Relaxed surfaces of Ta2Zn4O9 (P-3c1)

Miller indices refer to the conventional cell with roughly a = 5.2 Å, c = 14.2 Å. A slab's termination, or an adsorbate's site, needn't be the most stable one. Unless it was free, the lattice is the bulk crystal's, which may come from another functional.

A (0001) slab (18 O, 4 Ta and 8 Zn atoms), relaxed in r2SCAN:
30
Lattice="5.172 0 0 -2.586 4.479 0 0 0 28.6017" pbc="T T F"
Zn 0 2.986 8.198
O 3.488 0.115 8.421
O 0.942 1.401 8.421
O 3.328 2.963 8.421
Ta 0 0 9.236
Zn 2.586 1.493 9.872
O -0.744 1.296 10.759
O 1.836 3.187 10.759
O -1.092 4.476 10.759
Zn 0 2.986 11.562
Ta 0 0 12.29
O 0.761 1.528 13.111
O -1.643 3.056 13.111
O 0.882 4.374 13.111
Zn 2.586 1.493 14.045
Zn 0 2.986 14.557
O 1.704 0.105 15.491
O 4.229 1.423 15.491
O 1.825 2.951 15.491
Ta 0 0 16.312
Zn 2.586 1.493 17.04
O 3.678 0.003 17.843
O 0.75 1.292 17.843
O 3.33 3.183 17.843
Zn 0 2.986 18.73
Ta 0 0 19.366
O -0.742 1.516 20.181
O 1.644 3.078 20.181
O -0.902 4.364 20.181
Zn 2.586 1.493 20.403

A (10-10) slab (54 O, 12 Ta and 24 Zn atoms), relaxed in r2SCAN:
90
Lattice="5.172 0 0 0 14.1516 0 0 0 26.9172" pbc="T T F"
O 3.613 5.922 7.412
O 1.559 12.998 7.412
O 3.992 1.403 7.541
O 1.18 8.479 7.541
O 2.003 3.5 7.691
Zn 5.166 6.941 7.729
O 3.168 10.576 7.691
Zn 0.006 14.017 7.729
Zn 0.251 2.788 7.759
Zn 4.921 9.864 7.759
Ta 2.745 5.081 8.79
Ta 2.427 12.157 8.79
O 1.134 1.174 8.892
O 4.037 8.25 8.892
Ta 2.814 2.029 8.972
O 4.229 3.612 9.035
O 1.027 5.865 9
Ta 2.357 9.105 8.972
O 0.943 10.688 9.035
O 4.145 12.941 9
O 1.997 3.492 10.241
O 3.175 10.567 10.241
O 3.574 5.89 10.36
O 1.598 12.966 10.36
Zn 0.113 0.212 10.53
O 3.538 1.176 10.491
Zn 0.188 4.352 10.503
Zn 5.059 7.288 10.53
O 1.634 8.251 10.491
Zn 4.984 11.427 10.503
O 0.803 5.841 11.904
Zn 2.578 6.796 11.924
O 4.369 12.917 11.904
Zn 2.594 13.872 11.924
O 1.047 1.176 12.044
Zn 2.67 2.856 11.962
O 4.125 8.252 12.044
Zn 2.502 9.931 11.962
O 4.533 3.526 12.179
O 0.638 10.602 12.179
O 3.536 1.181 13.364
Ta 0.053 1.999 13.426
O 1.636 8.257 13.364
Ta 5.119 9.075 13.426
O 1.568 3.538 13.459
Ta 0.053 5.077 13.491
O 3.604 10.614 13.459
Ta 5.119 12.152 13.491
O 3.536 5.895 13.554
O 1.636 12.971 13.554
O 4.533 3.55 14.738
O 0.638 10.625 14.738
O 1.047 5.899 14.873
O 4.125 12.975 14.873
Zn 2.578 0.28 14.993
O 0.803 1.235 15.014
Zn 2.67 4.22 14.955
Zn 2.594 7.356 14.993
O 4.369 8.31 15.014
Zn 2.502 11.296 14.955
Zn 0.188 2.724 16.414
O 3.538 5.9 16.427
Zn 0.113 6.864 16.387
Zn 4.984 9.8 16.414
O 1.634 12.976 16.427
Zn 5.059 13.94 16.387
O 3.574 1.185 16.558
O 1.598 8.261 16.558
O 1.997 3.584 16.676
O 3.175 10.66 16.676
O 1.027 1.211 17.917
O 4.229 3.464 17.883
Ta 2.814 5.047 17.945
O 4.145 8.286 17.917
O 0.943 10.539 17.883
Ta 2.357 12.123 17.945
O 1.134 5.902 18.025
O 4.037 12.977 18.025
Ta 2.745 1.994 18.127
Ta 2.427 9.07 18.127
Zn 5.166 0.135 19.188
O 2.003 3.576 19.227
Zn 0.251 4.287 19.158
Zn 0.006 7.211 19.188
O 3.168 10.652 19.227
Zn 4.921 11.363 19.158
O 3.992 5.673 19.376
O 1.18 12.749 19.376
O 3.613 1.153 19.506
O 1.559 8.229 19.506

A (10-12) slab (54 O, 12 Ta and 24 Zn atoms), relaxed in r2SCAN with the first 34 atoms held:
90
Lattice="5.172 0 0 0 16.7486 0 0 0 27.3975" pbc="T T F"
Zn 0 0.406 11.563
Zn 2.586 8.781 11.563
Zn 0 6.76 12.05
Zn 2.586 15.134 12.05
O 3.526 1.811 12.378
O 4.295 4.642 12.36
O 4.232 10.185 12.378
O 3.463 13.017 12.36
O 3.325 7.257 12.617
O 4.433 15.631 12.617
Ta 2.586 5.267 12.872
Ta 0 13.641 12.872
Zn 0 2.974 13.188
Zn 2.586 11.349 13.188
O 0.769 0.999 13.661
O 1.817 3.772 13.736
O 1.107 6.572 13.699
O 1.817 9.373 13.661
O 0.769 12.146 13.736
O 1.479 14.947 13.699
Zn 2.586 1.796 14.209
Zn 0 10.17 14.209
Ta 2.586 7.878 14.525
Ta 0 16.252 14.525
O 3.325 5.887 14.781
O 4.433 14.262 14.781
O 3.463 0.128 15.037
O 4.232 2.959 15.019
O 4.295 8.502 15.037
O 3.526 11.334 15.019
Zn 0 6.385 15.347
Zn 2.586 14.759 15.347
Zn 2.586 4.364 15.835
Zn 0 12.738 15.835
O 4.118 7.815 7.586
O 3.64 16.189 7.586
Zn 0.003 0.291 8.327
Zn 2.583 8.665 8.327
O 1.643 6.716 8.551
O 0.943 15.09 8.551
O 1.682 1.084 8.855
O 0.904 9.459 8.855
Ta 0.052 7.612 9.033
Ta 2.534 15.986 9.033
Zn 2.656 5.419 9.549
Zn 5.102 13.793 9.549
O 3.291 3.454 9.853
O 4.458 6.041 9.943
O 4.467 11.828 9.853
O 3.3 14.415 9.943
O 4.02 0.573 9.956
O 3.738 8.947 9.956
Ta 2.595 1.873 10.65
Zn 5.074 4.171 10.572
Ta 5.163 10.247 10.65
Zn 2.684 12.545 10.572
O 0.755 8.227 11.026
O 1.831 16.601 11.026
O 0.872 2.528 11.178
O 1.622 5.298 11.247
O 1.714 10.902 11.178
O 0.964 13.672 11.247
O 1.714 2.243 16.22
O 1.622 7.847 16.15
O 0.872 10.617 16.22
O 0.964 16.221 16.15
O 0.755 4.918 16.371
O 1.831 13.292 16.371
Ta 5.163 2.897 16.748
Ta 2.595 11.271 16.748
Zn 2.684 0.6 16.826
Zn 5.074 8.974 16.826
O 3.738 4.198 17.441
O 4.02 12.572 17.441
O 4.467 1.316 17.545
O 4.458 7.103 17.455
O 3.291 9.691 17.545
O 3.3 15.478 17.455
Zn 2.656 7.726 17.848
Zn 5.102 16.1 17.848
Ta 0.052 5.533 18.364
Ta 2.534 13.907 18.364
O 0.904 3.686 18.543
O 1.682 12.06 18.543
O 1.643 6.429 18.846
O 0.943 14.803 18.846
Zn 2.583 4.48 19.071
Zn 0.003 12.854 19.071
O 4.118 5.329 19.812
O 3.64 13.704 19.812

A (10-14) slab (72 O, 16 Ta and 32 Zn atoms), relaxed in r2SCAN:
120
Lattice="5.172 0 0 0 22.831 0 0 0 26.0051" pbc="T T F"
O 3.98 6.911 7.44
O 1.417 2.792 7.577
O 3.696 14.347 7.703
O 4.586 17.362 7.762
O 4.036 1.395 7.918
O 0.826 20.287 8.128
Zn 3.175 16.277 8.196
O 0.986 5.72 8.336
Zn 2.836 5.718 8.266
O 1.077 12.855 8.291
O 4.811 9.35 8.355
Zn 0.207 3.973 8.605
Ta 0.078 7.431 8.701
Zn 0.195 14.686 8.655
Ta 2.612 2.179 8.79
Zn 0.266 11.119 8.758
Ta 5.017 18.892 8.812
Zn 5.141 0.298 8.894
Ta 2.747 13.332 9.03
O 3.475 4.029 9.135
O 3.51 11.644 9.085
Zn 3.035 9.6 9.176
Zn 2.283 21.188 9.185
O 1.818 0.337 9.264
O 1.875 8.116 9.28
O 1.859 15.44 9.265
O 3.371 19.536 9.354
O 1.169 3.087 10.195
O 4.219 22.006 10.179
O 4.38 6.989 10.283
O 4.152 14.406 10.258
O 0.813 18.302 10.275
O 1.119 10.713 10.495
O 3.385 2.058 10.837
O 1.959 13.418 10.924
O 3.393 17.108 11.088
O 1.612 20.942 11.089
O 1.863 5.701 11.203
Zn 2.607 7.625 11.18
O 3.589 9.612 11.17
Zn 2.522 19.047 11.233
Zn 2.515 0.385 11.395
Ta 2.562 3.994 11.393
Ta 2.652 15.427 11.385
Zn 2.656 11.603 11.642
Zn 5.16 2.435 11.663
Zn 0.107 13.743 11.784
Ta 5.081 21.397 11.755
Ta 0.111 9.952 11.91
O 4.334 4.4 12.034
Zn 0.046 6.261 11.955
Zn 5.14 17.671 11.964
O 0.67 0.562 12.13
O 0.914 15.786 12.07
O 4.298 19.72 12.139
O 0.876 8.275 12.174
O 4.499 11.983 12.265
O 1.678 3.392 12.921
O 3.528 14.885 12.948
O 3.608 22.41 12.856
O 3.494 7.122 13.084
O 1.564 10.935 13.149
O 1.644 18.46 13.057
O 0.673 21.362 13.74
O 4.296 2.239 13.831
O 4.502 9.952 13.875
O 0.873 13.625 13.866
O 4.258 17.559 13.935
Zn 5.126 4.253 14.05
O 0.838 6.114 13.971
Zn 0.032 15.674 14.041
Ta 5.061 0.562 14.095
Zn 5.065 19.602 14.221
Zn 0.012 8.079 14.342
Ta 0.091 11.947 14.25
Zn 2.516 21.742 14.363
Ta 2.61 6.519 14.612
Zn 2.657 10.129 14.61
Ta 2.52 17.918 14.62
O 1.583 0.902 14.835
Zn 2.565 2.889 14.825
O 3.309 4.813 14.802
Zn 2.65 14.297 14.772
O 3.559 12.403 14.916
O 1.779 16.237 14.917
O 3.213 19.927 15.081
O 1.787 8.456 15.168
O 4.053 22.632 15.51
O 0.791 3.525 15.722
O 4.359 15.043 15.73
O 1.02 18.939 15.747
O 4.003 7.427 15.811
O 0.953 11.339 15.826
O 3.297 2.398 16.725
O 3.354 10.177 16.741
O 1.801 13.809 16.651
O 3.313 17.905 16.74
Zn 2.137 0.913 16.829
Zn 2.889 12.156 16.82
O 1.696 6.484 16.87
O 1.662 21.701 16.92
Ta 2.425 20.013 16.975
Zn 0.031 10.216 17.111
Ta 2.56 8.335 17.215
Ta 0.155 14.453 17.193
Zn 4.906 22.226 17.247
Ta 5.094 3.083 17.305
Zn 4.965 6.541 17.401
Zn 4.977 18.659 17.35
O 0.361 1.163 17.65
Zn 2.336 4.795 17.739
O 4.186 4.794 17.669
O 4.095 20.489 17.714
Zn 1.997 17.068 17.809
O 4.346 13.058 17.877
O 1.136 9.119 18.087
O 0.586 15.983 18.243
O 1.475 18.997 18.302
O 3.755 7.721 18.428
O 1.192 3.603 18.565
